Relaxed point defects in AsS9 (C222)

Each is one defect in a periodic cell, named by the atoms that it adds and removes. Nearby atoms may have rearranged, and its site needn't be the most stable one. Unless it was free, the lattice is the bulk crystal's, which may come from another functional.

P in place of one S atom (As8PS71, charge +1), loosely relaxed in r2SCAN+rVV10:
80
Lattice="10.3533 0 0 0 12.2821 0 0 0 16.897" pbc="T T T"
As 8.374 11.178 0.715
P 0.193 1.537 0.945
As 3.613 5.183 0.876
As 6.655 6.861 0.856
As 1.638 12.036 1.098
S 4.858 0.13 1.812
S 9.896 6.055 1.947
S 6.644 1.063 2.209
S 1.339 7.017 2.213
S 10.019 12.131 2.243
S 5.141 6.048 2.277
S 4.691 10.646 2.863
S 9.762 4.389 3.148
S 1.123 8.484 3.62
S 6.407 2.433 3.696
S 2.497 2.174 4.075
S 7.677 8.269 4.102
S 2.872 4.181 4.188
S 8.047 10.28 4.162
S 3.651 10.965 4.609
S 8.789 4.865 4.896
S 0.904 1.736 5.3
S 6.082 7.868 5.326
S 6.979 1.539 5.447
S 1.808 7.726 5.402
S 4.388 4.497 5.529
S 9.549 10.642 5.523
S 4.985 11.22 6.143
S 10.211 5.164 6.344
S 5.29 0.936 6.456
S 0.188 7.175 6.542
S 1.628 1.048 7.091
S 6.808 7.25 7.142
S 3.547 5.048 7.31
S 8.674 11.266 7.258
S 6.844 3.53 8.285
S 1.644 9.743 8.319
S 8.682 2.633 8.41
S 3.516 8.91 8.394
S 1.63 2.577 8.466
S 6.764 8.82 8.47
S 3.495 3.415 8.552
S 8.614 9.688 8.564
S 6.769 5.108 9.586
S 3.507 7.288 9.649
S 1.559 11.302 9.646
S 8.585 1.059 9.722
S 0.117 5.175 10.31
S 10.116 7.189 10.373
S 5.225 11.33 10.619
S 4.864 1.06 10.725
S 5.957 4.49 11.361
S 0.736 10.642 11.4
S 9.39 1.66 11.506
S 4.233 7.857 11.479
S 1.665 4.715 11.574
S 8.589 7.563 11.692
S 6.785 10.869 11.873
S 3.312 1.408 12.025
S 7.511 4.151 12.654
S 2.632 8.224 12.699
S 2.276 10.241 12.694
S 7.85 2.137 12.772
S 0.854 4.03 13.333
S 9.41 8.127 13.489
S 6.034 10.164 13.653
S 4.076 1.949 13.855
S 5.103 6.002 14.526
S 0.886 5.546 14.706
S 0.054 12.17 14.728
S 9.417 6.512 14.753
S 6.003 11.708 14.995
S 4.134 0.292 15.063
As 6.522 4.99 15.939
As 3.732 7.048 15.95
As 1.102 10.607 15.935
As 9.003 0.874 16.125
S 5.303 8.381 16.826
S 4.986 3.67 16.882
S 9.655 9.589 16.854

P in place of one S atom (As8PS71, atomic moments summing to 0.5 μB), relaxed in r2SCAN+rVV10:
80
Lattice="10.3533 0 0 0 12.2821 0 0 0 16.897" pbc="T T T"
S 10.343 2.357 0.018
S 5.2 3.775 0.034
S 0.026 9.909 0.015
As 1.469 0.946 0.916
As 3.752 5.217 0.93
As 6.682 7.087 0.884
As 8.907 11.319 0.925
S 6.077 0.502 2.036
S 0.827 6.582 2.046
S 4.302 11.749 2.026
S 9.395 5.568 2.093
S 5.231 6.164 2.325
S 0.013 12.277 2.335
S 6.015 2.083 3.339
S 0.81 8.198 3.31
S 4.356 10.179 3.343
S 9.455 4.035 3.45
S 2.793 4.005 4.126
S 2.452 1.968 4.192
S 7.632 8.24 4.198
S 7.965 10.255 4.208
S 6.865 1.465 5.105
S 1.654 7.608 5.09
S 3.516 10.803 5.114
S 8.614 4.729 5.193
S 4.232 4.459 5.509
S 6.072 7.821 5.464
S 9.495 10.668 5.512
P 0.899 1.913 5.613
S 5.354 1.007 6.419
S 0.141 7.217 6.423
S 5.034 11.27 6.419
S 10.134 5.207 6.487
S 1.825 0.955 7.245
S 3.286 5.029 7.245
S 6.861 7.197 7.247
S 8.655 11.256 7.284
S 8.707 2.682 8.349
S 6.815 3.469 8.342
S 3.514 8.779 8.326
S 1.637 9.598 8.355
S 3.458 3.506 8.608
S 6.838 8.756 8.58
S 8.666 9.682 8.599
S 1.711 2.431 8.682
S 8.782 1.092 9.648
S 6.743 5.062 9.634
S 3.588 7.196 9.632
S 1.593 11.184 9.659
S 0.171 5.115 10.436
S 10.197 7.134 10.429
S 5.025 1.007 10.457
S 5.345 11.27 10.453
S 9.534 1.709 11.45
S 5.997 4.438 11.436
S 4.355 7.827 11.423
S 0.834 10.568 11.458
S 8.675 7.591 11.731
S 3.509 1.462 11.766
S 1.681 4.669 11.754
S 6.861 10.815 11.762
S 7.961 2.073 12.709
S 7.573 4.081 12.695
S 2.794 8.189 12.7
S 2.408 10.196 12.715
S 4.348 2.085 13.536
S 0.836 4.058 13.527
S 9.51 8.223 13.501
S 6.018 10.193 13.532
S 5.19 6.111 14.59
S 0.006 12.274 14.601
S 4.288 0.509 14.843
S 0.885 5.638 14.829
S 9.451 6.654 14.817
S 6.07 11.768 14.841
As 8.888 0.927 16.011
As 6.665 5.174 15.995
As 3.736 7.078 15.995
As 1.481 11.338 16.006
S 5.212 8.501 16.875

P in place of one S atom (As8PS71, charge -1), loosely relaxed in r2SCAN+rVV10:
80
Lattice="10.3533 0 0 0 12.2821 0 0 0 16.897" pbc="T T T"
S 10.342 2.346 0.006
S 5.17 3.778 0.029
As 1.434 0.914 0.933
As 6.658 7.082 0.89
As 8.875 11.328 0.866
As 3.729 5.211 0.956
S 0.829 6.648 2.045
S 4.322 11.758 2.044
S 6.094 0.519 2.076
S 9.416 5.596 2.101
S 5.22 6.155 2.339
S 10.302 12.255 2.323
S 6.006 2.106 3.371
S 9.533 4.012 3.397
S 0.812 8.212 3.374
S 4.355 10.195 3.373
S 2.385 2.051 4.179
S 2.761 4.072 4.202
S 7.599 8.193 4.221
S 7.945 10.208 4.208
S 1.706 7.585 5.114
S 3.487 10.834 5.123
S 6.823 1.491 5.155
S 8.738 4.629 5.188
S 0.891 1.585 5.477
S 4.277 4.507 5.527
S 6.057 7.794 5.51
S 9.481 10.624 5.501
S 5.278 1.048 6.435
S 4.991 11.306 6.44
S 10.298 5.075 6.451
S 0.225 7.102 6.453
S 1.786 1.002 7.296
S 3.477 5.126 7.292
S 6.883 7.198 7.283
S 8.653 11.262 7.258
S 6.801 3.489 8.335
S 3.525 8.8 8.332
S 1.634 9.58 8.33
S 8.743 2.776 8.353
S 6.85 8.771 8.597
S 8.67 9.714 8.602
P 1.657 2.514 8.709
S 3.471 3.525 8.664
S 8.817 1.148 9.599
S 6.701 5.067 9.64
S 3.609 7.217 9.638
S 1.554 11.189 9.607
S 5.036 1.003 10.381
S 0.209 5.156 10.383
S 10.198 7.169 10.435
S 5.35 11.27 10.428
S 9.559 1.736 11.415
S 5.977 4.411 11.437
S 4.357 7.856 11.433
S 0.813 10.573 11.418
S 3.495 1.49 11.648
S 1.715 4.703 11.703
S 8.674 7.585 11.748
S 6.855 10.833 11.761
S 7.977 2.062 12.675
S 7.567 4.068 12.686
S 2.789 8.224 12.701
S 2.389 10.23 12.681
S 4.321 2.089 13.444
S 0.864 4.062 13.461
S 9.51 8.207 13.522
S 5.999 10.219 13.527
S 5.144 6.123 14.591
S 0.027 12.28 14.576
S 4.214 0.533 14.77
S 0.924 5.616 14.794
S 9.486 6.628 14.828
S 5.999 11.795 14.836
As 8.889 0.941 15.958
As 6.626 5.183 15.985
As 3.704 7.08 16.019
As 1.475 11.325 15.998
S 5.187 8.502 16.891
S 10.347 9.903 16.872
